Relaxed point defects in GeSnSe2 (R3m)

Each is one defect in a periodic cell, named by the atoms that it adds and removes. Nearby atoms may have rearranged, and its site needn't be the most stable one. Unless it was free, the lattice is the bulk crystal's, which may come from another functional.

One Se vacancy (Ge12Se23Sn12, charge +2), relaxed in r2SCAN+rVV10:
47
Lattice="-8.1176 2.3433 -7.0232 -2.0294 -8.2017 -7.0232 -10.147 1.1717 7.0232" pbc="T T T"
Sn -10.075 -3.572 -10.588
Se -11.973 -2.336 -9.06
Se -10.105 -5.827 -8.943
Se -5.985 -5.84 -8.841
Se -8.048 -2.261 -8.807
Ge -16.106 -4.932 -7.205
Ge -12.268 -4.752 -7.058
Ge -8.271 -4.766 -7.071
Ge -4.157 -4.769 -7.053
Ge -10.246 -1.277 -7.086
Ge -6.227 -1.226 -7.046
Se -3.925 -7.059 -5.665
Se -8.085 -6.992 -5.698
Se -10.102 -3.502 -5.699
Se -5.984 -3.451 -5.653
Se -14.185 -3.443 -5.724
Se -12.089 0.056 -5.736
Se -8.092 0.119 -5.651
Sn -10.249 1.118 -3.702
Sn -6.14 -5.879 -3.61
Sn -12.292 -2.384 -3.622
Sn -8.15 -2.385 -3.62
Sn -4.096 -2.361 -3.605
Sn -14.295 1.086 -3.633
Sn -6.122 1.279 -3.584
Sn -14.25 -5.865 -3.493
Sn -10.208 -5.896 -3.525
Sn -16.413 -2.453 -3.444
Se -14.301 -1.231 -2.054
Se -12.122 -4.587 -1.964
Se -7.991 -4.61 -2.013
Se -5.992 -0.982 -2.048
Se -16.14 2.334 -1.984
Se -10.085 -1.27 -1.87
Se -12.245 2.449 -1.861
Se -1.848 -1.067 -1.816
Ge -10.315 -3.3 -0.232
Ge -6.253 -3.607 -0.107
Ge -0.131 -0.083 -0.102
Ge -4.19 -0.028 -0.061
Ge -8.201 -0.058 -0.039
Ge -12.211 -0.026 -0.032
Se -8.038 -2.346 1.295
Se -12.115 -2.236 1.257
Se -14.063 1.195 1.301
Se -10.093 1.203 1.308
Sn -10.165 -1.217 3.547

One Se vacancy (Ge12Se23Sn12, charge -2), loosely relaxed in r2SCAN+rVV10:
47
Lattice="-8.1176 2.3433 -7.0232 -2.0294 -8.2017 -7.0232 -10.147 1.1717 7.0232" pbc="T T T"
Ge -10.129 -5.854 -13.937
Sn -10.129 -3.544 -10.758
Se -8.097 -2.269 -9.084
Se -10.071 -5.759 -8.991
Se -6.059 -5.752 -9.048
Se -12.094 -2.189 -9.019
Ge -16.483 -4.686 -7.074
Ge -12.319 -4.681 -7.13
Ge -8.194 -4.677 -7.102
Ge -10.254 -1.177 -7.131
Se -4.026 -6.911 -5.772
Se -10.059 -3.397 -5.788
Se -6.01 -3.412 -5.795
Se -12.083 0.129 -5.763
Se -8.011 -6.92 -5.737
Se -14.121 -3.409 -5.746
Se -7.99 0.024 -5.666
Ge -18.247 -3.821 -5.42
Sn -16.436 -2.374 -3.752
Sn -3.999 -2.332 -3.714
Sn -10.205 -5.823 -3.578
Sn -12.223 -2.333 -3.574
Sn -8.179 -2.336 -3.551
Sn -14.31 1.167 -3.644
Sn -10.207 1.171 -3.589
Sn -14.199 -5.832 -3.546
Sn -6.143 -5.784 -3.515
Sn -6.184 1.284 -3.517
Se -6.069 -0.962 -2.058
Se -12.138 -4.589 -1.995
Se -14.095 -1.083 -1.969
Se -10.056 -1.098 -1.959
Se -1.953 -1.109 -2.02
Se -16.189 2.452 -2.01
Se -12.07 2.468 -1.98
Se -8.085 -4.594 -1.855
Ge -6.177 -3.552 -0.089
Ge -14.249 -3.456 -0.08
Ge -12.347 -0.073 -0.104
Ge -16.299 -0.015 -0.088
Ge -8.196 -0.025 -0.096
Ge -4.113 0.038 -0.085
Se -7.99 -2.231 1.244
Se -14.204 1.212 1.214
Se -12.194 -2.232 1.331
Se -10.05 1.323 1.271
Sn -10.259 -1.178 3.348

One Se vacancy (Ge12Se23Sn12, charge -3, atomic moments summing to 0.6 μB), relaxed in r2SCAN+rVV10:
47
Lattice="-8.1176 2.3433 -7.0232 -2.0294 -8.2017 -7.0232 -10.147 1.1717 7.0232" pbc="T T T"
Ge -10.121 -5.813 -13.969
Sn -10.115 -3.566 -10.775
Se -8.088 -2.281 -9.089
Se -10.066 -5.765 -9.004
Se -6.037 -5.761 -9.031
Se -12.111 -2.227 -8.971
Ge -12.305 -4.663 -7.118
Ge -8.211 -4.695 -7.128
Ge -10.257 -1.184 -7.138
Ge -6.169 -1.195 -7.12
Ge -16.475 -4.653 -7.038
Se -4.023 -6.923 -5.787
Se -10.053 -3.404 -5.771
Se -6.025 -3.428 -5.805
Se -12.076 0.101 -5.758
Se -8.017 -6.926 -5.746
Se -14.114 -3.417 -5.741
Se -8.013 0.027 -5.717
Ge -18.256 -3.601 -5.542
Sn -16.439 -2.384 -3.777
Sn -6.149 1.339 -3.667
Sn -14.203 -5.823 -3.569
Sn -10.202 -5.838 -3.579
Sn -12.233 -2.346 -3.569
Sn -4.057 -2.322 -3.643
Sn -14.299 1.167 -3.619
Sn -10.182 1.176 -3.579
Sn -6.128 -5.794 -3.519
Sn -8.148 -2.32 -3.518
Se -12.124 -4.611 -1.985
Se -14.096 -1.083 -1.953
Se -10.06 -1.094 -1.955
Se -1.966 -1.108 -2.023
Se -16.182 2.441 -1.994
Se -12.055 2.457 -1.988
Se -8.073 -4.612 -1.88
Se -6.07 -1.069 -1.925
Ge -14.269 -3.469 -0.09
Ge -6.168 -3.475 -0.109
Ge -12.352 -0.074 -0.07
Ge -8.168 -0.044 -0.088
Ge -4.159 0.005 -0.134
Se -8.007 -2.22 1.289
Se -14.214 1.202 1.265
Se -10.041 1.295 1.297
Se -12.204 -2.219 1.353
Sn -10.266 -1.176 3.333

One Ge vacancy (Ge11Se24Sn12, charge -2), relaxed in r2SCAN+rVV10:
47
Lattice="-8.1176 2.3433 -7.0232 -2.0294 -8.2017 -7.0232 -10.147 1.1717 7.0232" pbc="T T T"
Sn -10.249 -3.577 -10.679
Se -10.09 -5.824 -9.022
Se -6.005 -5.813 -8.959
Se -12.078 -2.302 -8.993
Se -8.042 -2.303 -8.975
Ge -12.269 -4.763 -7.104
Ge -16.342 -4.688 -7.067
Ge -8.221 -4.75 -7.094
Ge -10.196 -1.212 -7.063
Ge -4.202 -4.805 -7.033
Ge -6.257 -1.235 -7.021
Se -12.078 0.057 -5.77
Se -8.04 -6.976 -5.75
Se -18.151 -3.454 -5.684
Se -14.104 -3.474 -5.732
Se -10.072 -3.474 -5.744
Se -6.085 -3.499 -5.687
Se -4.068 -6.931 -5.643
Se -8.028 -0.041 -5.607
Sn -6.098 -5.889 -3.62
Sn -16.3 -2.387 -3.593
Sn -8.137 -2.341 -3.636
Sn -10.202 1.128 -3.605
Sn -6.194 1.104 -3.646
Sn -14.252 1.16 -3.554
Sn -14.249 -5.899 -3.514
Sn -10.183 -5.883 -3.521
Sn -12.206 -2.39 -3.547
Sn -4.021 -2.333 -3.535
Se -14.084 -1.098 -1.953
Se -10.064 -1.108 -1.953
Se -6.014 -1.117 -1.988
Se -8.068 -4.662 -1.865
Se -12.095 -4.649 -1.928
Se -1.953 -1.122 -1.931
Se -16.161 2.389 -1.944
Se -12.078 2.389 -1.939
Ge -6.214 -3.601 -0.101
Ge -12.298 -0.068 -0.056
Ge -8.229 -0.063 -0.079
Ge -10.196 -3.629 -0.043
Ge -4.106 -0.014 -0.046
Se -12.074 -2.304 1.312
Se -8.031 -2.284 1.3
Se -14.127 1.229 1.313
Se -10.044 1.225 1.296
Sn -10.192 -1.196 3.498

One Sn vacancy (Ge12Se24Sn11, charge -2), relaxed in r2SCAN+rVV10:
47
Lattice="-8.1176 2.3433 -7.0232 -2.0294 -8.2017 -7.0232 -10.147 1.1717 7.0232" pbc="T T T"
Sn -10.195 -3.546 -10.608
Se -10.052 -5.812 -9.008
Se -5.986 -5.802 -8.983
Se -12.101 -2.301 -9.004
Se -8.027 -2.285 -8.967
Ge -16.405 -4.781 -7.138
Ge -12.285 -4.76 -7.064
Ge -8.207 -4.744 -7.071
Ge -10.25 -1.281 -7.061
Se -8.081 -6.983 -5.739
Se -3.965 -6.987 -5.697
Se -18.203 -3.48 -5.728
Se -14.107 -3.473 -5.727
Se -10.071 -3.52 -5.718
Se -12.082 0.06 -5.733
Se -8.039 0.053 -5.705
Se -6.017 -3.473 -5.645
Sn -6.207 -5.863 -3.59
Sn -8.172 -2.462 -3.591
Sn -16.269 -2.368 -3.553
Sn -4.135 -2.397 -3.629
Sn -10.233 1.113 -3.59
Sn -6.13 1.133 -3.58
Sn -14.172 -5.864 -3.531
Sn -12.231 -2.45 -3.501
Sn -14.325 1.174 -3.496
Se -6.014 -1.135 -1.971
Se -1.936 -1.118 -1.954
Se -8.051 -4.651 -1.939
Se -12.136 -4.632 -1.864
Se -14.155 -1.137 -1.922
Se -10.075 -1.14 -1.941
Se -12.112 2.375 -1.948
Se -16.169 2.363 -1.849
Ge -14.17 -3.592 -0.108
Ge -10.304 -3.612 -0.117
Ge -6.26 -3.615 -0.146
Ge -8.223 -0.069 -0.057
Ge -4.194 -0.057 -0.051
Ge -0.098 -0.076 -0.078
Ge -16.272 0.058 -0.123
Ge -12.142 0.006 -0.037
Se -12.062 -2.281 1.312
Se -8.041 -2.29 1.277
Se -14.095 1.231 1.295
Se -10.048 1.231 1.308
Sn -10.133 -1.151 3.505

One interstitial Se atom (Ge12Se25Sn12, charge -2), loosely relaxed in r2SCAN+rVV10:
49
Lattice="-8.1176 2.3433 -7.0232 -2.0294 -8.2017 -7.0232 -10.147 1.1717 7.0232" pbc="T T T"
Sn -10.001 -3.702 -10.576
Se -8.004 -2.308 -8.988
Se -5.979 -5.785 -8.935
Se -11.758 -2.593 -8.831
Se -10.11 -5.854 -8.687
Ge -16.305 -4.564 -7.454
Ge -12.196 -4.768 -7.079
Ge -8.098 -4.689 -7.061
Ge -10.135 -1.239 -7.107
Ge -14.167 -1.155 -7
Se -17.894 -3.335 -5.964
Se -5.936 -3.38 -5.915
Se -3.978 -6.893 -5.695
Se -14.044 -3.338 -5.735
Se -12.033 0.063 -5.736
Se -7.904 0.062 -5.698
Se -7.968 -6.944 -5.642
Se -10 -3.44 -5.649
Se -3.075 -1.763 -4.205
Sn -6.079 -6.008 -3.688
Sn -10.19 -5.883 -3.723
Sn -8.286 -2.226 -3.652
Sn -12.229 -2.365 -3.584
Sn -16.206 -2.344 -3.638
Sn -14.22 1.127 -3.604
Sn -10.108 1.19 -3.57
Sn -6.175 1.366 -3.557
Sn -14.4 -6.154 -3.521
Sn -5.184 -2.986 -3.077
Se -8.011 -4.598 -2.238
Se -12.045 -4.671 -2.066
Se -16.141 2.433 -2.101
Se -14.131 -1.132 -1.962
Se -11.994 2.36 -1.979
Se -10.094 -1.002 -1.927
Se -6.12 -0.704 -1.809
Se -1.741 -1.01 -1.488
Ge -10.101 -3.671 -0.402
Ge -16.253 0.095 -0.169
Ge -14.186 -3.562 -0.146
Ge -4.09 0.032 -0.072
Ge -8.258 -0.017 -0.036
Ge -0.049 -0.002 0.027
Ge -12.548 -0.238 0.404
Se -11.786 -2.777 1.135
Se -14.345 1.705 1.071
Se -7.89 -2.324 1.322
Se -10.125 1.2 1.431
Sn -10.467 -1.192 3.485

One interstitial Ge atom (Ge13Se24Sn12, charge +4), loosely relaxed in r2SCAN+rVV10:
49
Lattice="-8.1176 2.3433 -7.0232 -2.0294 -8.2017 -7.0232 -10.147 1.1717 7.0232" pbc="T T T"
Sn -10.242 -3.6 -10.577
Se -12.15 -2.341 -9
Se -10.12 -5.807 -8.89
Se -6.082 -5.848 -8.927
Se -8.108 -2.343 -8.934
Ge -4.216 -4.948 -7.069
Ge -8.309 -4.817 -7.092
Ge -16.363 -4.698 -7.095
Ge -12.179 -4.581 -7.083
Ge -6.394 -1.3 -7.084
Ge -10.257 -1.228 -7.051
Ge -14.307 -1.231 -7.021
Se -18.262 -3.513 -5.792
Se -4.056 -7.082 -5.699
Se -8.091 -7.041 -5.698
Se -10.131 -3.472 -5.727
Se -14.139 -3.439 -5.731
Se -8.132 0.004 -5.732
Se -6.156 -3.574 -5.635
Se -12.099 0.058 -5.644
Sn -6.104 -5.817 -3.581
Sn -16.403 -2.456 -3.576
Sn -12.261 -2.439 -3.647
Sn -8.067 -2.383 -3.596
Sn -14.308 1.128 -3.628
Sn -10.194 1.113 -3.649
Sn -14.289 -5.892 -3.516
Sn -4.107 -2.368 -3.455
Sn -6.208 1.138 -3.525
Sn -10.166 -5.866 -3.428
Se -14.285 -1.232 -2.115
Se -1.996 -1.154 -1.96
Se -6.077 -1.138 -1.953
Se -12.125 -4.634 -1.854
Se -8.052 -4.624 -1.94
Se -10.169 -1.136 -1.916
Se -12.114 2.281 -1.929
Se -16.196 2.378 -1.902
Ge -11.413 0.412 -0.46
Ge -10.261 -3.607 -0.06
Ge -0.069 -0.083 -0.087
Ge -8.02 -0.106 -0.027
Ge -4.177 -0.073 -0.021
Ge -13.473 -0.68 0.311
Se -8.022 -2.322 1.339
Se -9.977 1.28 1.283
Se -12.106 -2.493 1.434
Se -14.246 1.407 1.481
Sn -10.223 -1.242 3.483

One interstitial Ge atom (Ge13Se24Sn12, charge +2), loosely relaxed in r2SCAN+rVV10:
49
Lattice="-8.1176 2.3433 -7.0232 -2.0294 -8.2017 -7.0232 -10.147 1.1717 7.0232" pbc="T T T"
Sn -10.216 -3.607 -10.588
Se -12.152 -2.307 -8.998
Se -8.121 -2.323 -8.957
Se -10.149 -5.876 -8.889
Se -6.043 -5.83 -8.947
Ge -4.153 -4.983 -7.187
Ge -8.286 -4.76 -7.09
Ge -16.33 -4.68 -7.055
Ge -12.185 -4.659 -7.081
Ge -10.276 -1.242 -7.095
Ge -6.4 -1.241 -7.077
Se -4.028 -7.051 -5.796
Se -8.127 0.027 -5.753
Se -8.116 -6.983 -5.702
Se -18.259 -3.507 -5.715
Se -10.134 -3.496 -5.743
Se -14.103 -3.442 -5.7
Se -12.14 0.044 -5.726
Se -6.344 -3.565 -5.597
Sn -8.12 -2.442 -3.655
Sn -14.292 -5.864 -3.588
Sn -6.116 -5.837 -3.643
Sn -16.331 -2.398 -3.579
Sn -12.223 -2.389 -3.622
Sn -6.182 1.134 -3.578
Sn -14.266 1.162 -3.638
Sn -10.163 1.16 -3.538
Sn -10.173 -5.902 -3.442
Sn -4.06 -2.348 -3.434
Se -14.201 -1.143 -2.136
Se -8.022 -4.674 -2.049
Se -6.056 -1.162 -1.999
Se -2.005 -1.142 -1.978
Se -12.187 -4.588 -1.852
Se -10.215 -1.055 -1.852
Se -12.128 2.248 -1.864
Se -16.148 2.371 -1.863
Ge -11.669 0.287 -0.341
Ge -4.178 -0.078 -0.063
Ge -10.15 -3.618 -0.035
Ge -6.148 -3.559 -0.014
Ge -8.104 -0.002 -0.042
Ge -13.69 -0.991 0.591
Se -7.999 -2.291 1.319
Se -10.048 1.258 1.293
Se -11.848 -2.609 1.524
Se -14.31 1.482 1.46
Sn -10.158 -1.221 3.472
Ge -10.177 1.111 6.913

One interstitial Ge atom (Ge13Se24Sn12, charge +3, atomic moments summing to 0.7 μB), relaxed in r2SCAN+rVV10:
49
Lattice="-8.1176 2.3433 -7.0232 -2.0294 -8.2017 -7.0232 -10.147 1.1717 7.0232" pbc="T T T"
Sn -10.224 -3.604 -10.584
Se -12.15 -2.317 -9.014
Se -8.104 -2.336 -8.953
Se -10.144 -5.858 -8.885
Se -6.059 -5.841 -8.94
Ge -4.239 -4.931 -7.093
Ge -8.295 -4.797 -7.095
Ge -16.347 -4.67 -7.074
Ge -12.17 -4.631 -7.086
Ge -6.397 -1.269 -7.085
Ge -10.257 -1.229 -7.064
Ge -14.274 -1.221 -7.024
Se -4.053 -7.064 -5.751
Se -18.27 -3.513 -5.755
Se -8.127 0.021 -5.757
Se -8.109 -7.018 -5.718
Se -10.126 -3.496 -5.744
Se -14.106 -3.448 -5.726
Se -12.115 0.043 -5.678
Se -6.265 -3.611 -5.632
Sn -6.111 -5.834 -3.597
Sn -16.348 -2.419 -3.586
Sn -12.239 -2.407 -3.638
Sn -8.104 -2.402 -3.618
Sn -10.181 1.136 -3.585
Sn -14.282 1.15 -3.632
Sn -14.277 -5.871 -3.547
Sn -4.082 -2.353 -3.459
Sn -6.195 1.139 -3.549
Sn -10.178 -5.876 -3.425
Se -14.232 -1.177 -2.145
Se -8.034 -4.636 -1.992
Se -6.058 -1.158 -1.986
Se -2.008 -1.161 -1.993
Se -12.135 -4.615 -1.854
Se -10.202 -1.097 -1.893
Se -12.123 2.243 -1.891
Se -16.167 2.367 -1.877
Ge -11.575 0.323 -0.369
Ge -10.191 -3.617 -0.038
Ge -4.18 -0.072 -0.039
Ge -8.064 -0.042 -0.042
Ge -13.636 -0.837 0.51
Se -8.004 -2.302 1.324
Se -10.009 1.263 1.284
Se -11.936 -2.577 1.487
Se -14.27 1.505 1.475
Sn -10.187 -1.236 3.464
Ge -10.206 1.121 6.918

One interstitial Sn atom (Ge12Se24Sn13, charge +4), loosely relaxed in r2SCAN+rVV10:
49
Lattice="-8.1176 2.3433 -7.0232 -2.0294 -8.2017 -7.0232 -10.147 1.1717 7.0232" pbc="T T T"
Sn -10.17 -3.506 -10.518
Se -10.11 -5.865 -9.023
Se -12.169 -2.342 -8.965
Se -6.035 -5.901 -8.893
Se -8.009 -2.252 -8.875
Ge -16.197 -4.734 -7.083
Ge -12.346 -4.739 -7.084
Ge -8.214 -4.701 -7.138
Ge -10.458 -1.489 -7.084
Ge -6.171 -1.273 -7.077
Sn -9.855 1.499 -6.493
Se -8.13 -6.971 -5.796
Se -6.113 -3.533 -5.804
Se -10.181 -3.589 -5.717
Se -14.208 -3.507 -5.747
Se -18.123 -3.432 -5.722
Se -12.318 -0.223 -5.633
Se -7.903 -0.232 -5.524
Se -4.005 -6.546 -5.449
Sn -14.298 -5.884 -3.663
Sn -4.202 -2.433 -3.667
Sn -10.224 -5.924 -3.555
Sn -6.217 -5.877 -3.584
Sn -8.22 -2.439 -3.598
Sn -12.239 -2.301 -3.609
Sn -14.204 1.145 -3.638
Sn -6.155 1.108 -3.628
Sn -16.263 -2.315 -3.446
Sn -10.178 1.158 -3.386
Se -2.106 -1.242 -2.272
Se -10.116 -1.174 -2
Se -6.077 -1.155 -1.974
Se -14.147 -1.061 -1.996
Se -12.172 2.369 -1.992
Se -12.111 -4.808 -1.87
Se -16.274 2.353 -1.903
Se -8.14 -4.686 -1.846
Ge -11.569 -6.737 -0.35
Ge -4.479 0.072 -0.266
Ge -6.272 -3.648 -0.128
Ge -14.315 -3.453 -0.09
Ge -10.142 -3.499 -0.084
Ge -8.245 -0.071 -0.055
Ge -12.243 -0.035 0.003
Se -8.077 -2.368 1.267
Se -12.081 -2.278 1.27
Se -14.096 1.201 1.337
Se -10.084 1.205 1.334
Sn -10.194 -1.247 3.313

One interstitial Sn atom (Ge12Se24Sn13, charge +2), loosely relaxed in r2SCAN+rVV10:
49
Lattice="-8.1176 2.3433 -7.0232 -2.0294 -8.2017 -7.0232 -10.147 1.1717 7.0232" pbc="T T T"
Sn -10.219 -3.612 -10.615
Se -6.025 -5.83 -8.959
Se -12.13 -2.323 -8.976
Se -8.114 -2.318 -8.957
Se -10.179 -5.879 -8.863
Ge -4.107 -5.103 -7.294
Ge -8.295 -4.763 -7.123
Ge -12.175 -4.677 -7.086
Ge -10.284 -1.265 -7.11
Ge -6.502 -1.268 -7.107
Ge -16.322 -4.67 -7.047
Ge -14.257 -1.208 -7.029
Se -3.992 -7.064 -5.803
Se -10.129 -3.51 -5.771
Se -8.117 -6.962 -5.706
Se -18.279 -3.51 -5.742
Se -14.094 -3.418 -5.674
Se -12.136 0.049 -5.733
Se -8.125 0.032 -5.734
Se -6.462 -3.554 -5.561
Sn -6.115 -5.83 -3.653
Sn -12.189 -2.395 -3.665
Sn -14.246 1.188 -3.678
Sn -14.269 -5.863 -3.613
Sn -16.322 -2.403 -3.64
Sn -8.162 -2.428 -3.641
Sn -6.185 1.139 -3.6
Sn -10.178 1.157 -3.509
Sn -10.142 -5.917 -3.437
Sn -4.073 -2.349 -3.351
Se -14.205 -1.157 -2.284
Se -8.003 -4.67 -2.028
Se -6.075 -1.131 -1.981
Se -2.012 -1.139 -1.976
Se -12.135 2.285 -1.866
Se -12.167 -4.556 -1.821
Se -10.222 -1.039 -1.812
Se -16.093 2.375 -1.83
Ge -11.681 0.315 -0.314
Ge -4.192 -0.078 -0.069
Ge -10.138 -3.605 -0.03
Ge -8.116 0.006 -0.047
Sn -13.876 -1.122 0.592
Se -7.983 -2.292 1.332
Se -10.029 1.271 1.317
Se -14.267 1.548 1.545
Se -11.756 -2.596 1.604
Sn -10.125 -1.196 3.486
Ge -10.147 1.098 6.909

One interstitial Sn atom (Ge12Se24Sn13, charge +3, atomic moments summing to 0.7 μB), loosely relaxed in r2SCAN+rVV10:
49
Lattice="-8.1176 2.3433 -7.0232 -2.0294 -8.2017 -7.0232 -10.147 1.1717 7.0232" pbc="T T T"
Sn -10.226 -3.618 -10.607
Se -6.029 -5.83 -8.971
Se -12.14 -2.323 -8.996
Se -8.104 -2.339 -8.961
Se -10.163 -5.877 -8.859
Ge -4.144 -5.083 -7.272
Ge -8.297 -4.778 -7.128
Ge -16.346 -4.671 -7.058
Ge -12.161 -4.653 -7.093
Ge -10.271 -1.252 -7.091
Ge -6.521 -1.306 -7.093
Ge -14.253 -1.216 -7.012
Se -4.008 -7.065 -5.789
Se -18.291 -3.509 -5.769
Se -10.121 -3.505 -5.775
Se -8.12 -6.974 -5.711
Se -14.089 -3.436 -5.693
Se -8.14 0.022 -5.726
Se -12.127 0.052 -5.702
Se -6.405 -3.563 -5.579
Sn -16.339 -2.416 -3.663
Sn -12.201 -2.411 -3.676
Sn -14.251 1.192 -3.68
Sn -14.258 -5.871 -3.59
Sn -6.108 -5.821 -3.63
Sn -8.139 -2.416 -3.614
Sn -6.193 1.147 -3.584
Sn -10.197 1.135 -3.523
Sn -10.133 -5.892 -3.428
Sn -4.084 -2.343 -3.363
Se -14.24 -1.179 -2.303
Se -8.002 -4.662 -1.991
Se -2.006 -1.151 -1.984
Se -6.075 -1.128 -1.974
Se -12.14 2.285 -1.872
Se -12.165 -4.575 -1.815
Se -10.21 -1.062 -1.833
Se -16.108 2.395 -1.842
Ge -11.634 0.332 -0.316
Ge -4.19 -0.069 -0.05
Ge -8.097 -0.004 -0.051
Ge -10.15 -3.599 -0.032
Sn -13.855 -1.058 0.542
Se -7.991 -2.296 1.323
Se -10.014 1.284 1.317
Se -14.235 1.551 1.55
Se -11.787 -2.565 1.596
Sn -10.133 -1.21 3.498
Ge -10.157 1.098 6.92

Se in place of one Ge atom (Ge11Se25Sn12, charge +2), relaxed in r2SCAN+rVV10:
48
Lattice="-8.1176 2.3433 -7.0232 -2.0294 -8.2017 -7.0232 -10.147 1.1717 7.0232" pbc="T T T"
Sn -10.169 -3.544 -10.541
Se -6.017 -5.785 -9.037
Se -8.042 -2.301 -9.009
Se -10.045 -5.798 -8.944
Se -12.104 -2.27 -8.938
Ge -16.38 -4.751 -7.078
Ge -12.288 -4.748 -7.065
Ge -8.193 -4.735 -7.085
Ge -10.269 -1.274 -7.1
Se -8.598 2.059 -6.914
Se -5.949 -3.438 -5.795
Se -8.039 -6.958 -5.709
Se -3.993 -6.916 -5.684
Se -14.105 -3.458 -5.686
Se -10.031 -3.459 -5.683
Se -18.142 -3.437 -5.652
Se -12.104 0.025 -5.721
Se -8.03 -0.004 -5.736
Sn -16.307 -2.379 -3.671
Sn -14.272 -5.872 -3.629
Sn -6.116 -5.941 -3.598
Sn -12.231 -2.397 -3.551
Sn -8.187 -2.333 -3.585
Sn -14.277 1.142 -3.555
Sn -10.202 -5.906 -3.538
Sn -4.174 -2.387 -3.52
Sn -10.195 1.146 -3.529
Sn -6.114 1.176 -3.522
Se -2.067 -1.184 -2.082
Se -12.134 -4.66 -1.956
Se -7.965 -4.594 -2.044
Se -14.107 -1.115 -1.913
Se -10.045 -1.121 -1.946
Se -5.972 -1.089 -1.883
Se -16.175 2.365 -1.94
Se -12.085 2.412 -1.939
Ge -10.266 -3.615 -0.067
Ge -14.246 -3.468 -0.109
Ge -16.217 -0.07 -0.132
Ge -12.275 -0.062 -0.062
Ge -4.196 -0.095 -0.052
Ge -6.155 -3.561 -0.021
Ge -8.234 -0.043 -0.047
Se -12.073 -2.305 1.262
Se -8.037 -2.267 1.305
Se -14.136 1.238 1.264
Se -10.034 1.259 1.333
Sn -10.186 -1.23 3.405

Se in place of one Ge atom (Ge11Se25Sn12, charge +1, atomic moments summing to 0.7 μB), relaxed in r2SCAN+rVV10:
48
Lattice="-8.1176 2.3433 -7.0232 -2.0294 -8.2017 -7.0232 -10.147 1.1717 7.0232" pbc="T T T"
Sn -10.185 -3.563 -10.565
Se -10.063 -5.815 -8.966
Se -6.021 -5.791 -9.038
Se -12.096 -2.309 -8.965
Se -8.04 -2.301 -9.024
Ge -8.205 -4.752 -7.082
Ge -16.337 -4.744 -7.066
Ge -12.253 -4.73 -7.058
Ge -10.265 -1.264 -7.101
Se -8.511 2.137 -6.727
Se -6.039 -3.482 -5.861
Se -8.04 -6.982 -5.721
Se -4.069 -6.863 -5.718
Se -10.056 -3.468 -5.707
Se -14.077 -3.45 -5.689
Se -8.01 -0.099 -5.723
Se -12.098 0.039 -5.742
Se -18.049 -3.386 -5.638
Sn -16.274 -2.364 -3.666
Sn -14.262 -5.899 -3.606
Sn -12.207 -2.401 -3.55
Sn -4.162 -2.402 -3.57
Sn -8.175 -2.342 -3.555
Sn -6.143 1.156 -3.551
Sn -10.209 -5.903 -3.513
Sn -6.126 -5.906 -3.547
Sn -10.192 1.148 -3.534
Sn -14.274 1.168 -3.546
Se -2.117 -1.223 -2.131
Se -7.992 -4.604 -1.98
Se -10.043 -1.108 -1.954
Se -12.113 -4.657 -1.933
Se -14.082 -1.105 -1.926
Se -6.019 -1.101 -1.935
Se -16.178 2.381 -1.925
Se -12.084 2.41 -1.943
Ge -14.324 -3.48 -0.15
Ge -16.275 -0.102 -0.142
Ge -12.276 -0.061 -0.058
Ge -4.199 -0.09 -0.077
Ge -10.231 -3.582 -0.05
Ge -6.153 -3.559 -0.017
Ge -8.205 -0.026 -0.042
Se -12.086 -2.292 1.269
Se -8.01 -2.254 1.31
Se -14.122 1.22 1.278
Se -10.018 1.265 1.336
Sn -10.21 -1.214 3.4

Se in place of one Sn atom (Ge12Se25Sn11, charge +2), loosely relaxed in r2SCAN+rVV10:
48
Lattice="-8.1176 2.3433 -7.0232 -2.0294 -8.2017 -7.0232 -10.147 1.1717 7.0232" pbc="T T T"
Sn -10.209 -3.526 -10.545
Se -6.005 -5.814 -8.988
Se -8.045 -2.265 -9.001
Se -10.055 -5.766 -8.927
Se -12.09 -2.283 -8.911
Ge -12.271 -4.766 -7.11
Ge -8.24 -4.77 -7.071
Ge -4.16 -4.821 -7.141
Ge -6.199 -1.202 -7.149
Ge -16.301 -4.69 -7.043
Ge -10.226 -1.311 -7.029
Ge -8.201 2.27 -7.026
Se -5.925 -3.416 -5.891
Se -14.183 -3.493 -5.8
Se -8.099 -6.983 -5.673
Se -4.004 -6.969 -5.729
Se -18.192 -3.491 -5.704
Se -10.119 -3.536 -5.69
Se -8.006 0.017 -5.732
Se -12.074 0.069 -5.635
Sn -14.193 1.146 -3.663
Sn -14.234 -5.893 -3.596
Sn -16.251 -2.363 -3.568
Sn -8.134 -2.431 -3.563
Sn -12.192 -2.345 -3.622
Sn -10.175 1.143 -3.592
Sn -6.159 -5.848 -3.543
Sn -4.081 -2.364 -3.517
Sn -6.142 1.139 -3.523
Se -10.55 -6.046 -3.144
Se -14.096 -1.103 -2.107
Se -10.044 -1.16 -2.042
Se -1.939 -1.144 -2.035
Se -12.095 2.414 -2.032
Se -16.241 2.45 -1.972
Se -6.022 -1.116 -1.918
Se -12.078 -4.643 -1.837
Se -7.984 -4.596 -1.834
Ge -6.241 -3.62 -0.153
Ge -8.171 -0.08 -0.075
Ge -10.177 -3.6 0.002
Ge -12.251 -0.023 0.006
Ge -4.208 -0.008 -0.011
Se -10.182 1.127 1.208
Se -12.057 -2.26 1.341
Se -8.042 -2.309 1.293
Se -14.065 1.29 1.367
Sn -10.194 -1.212 3.366
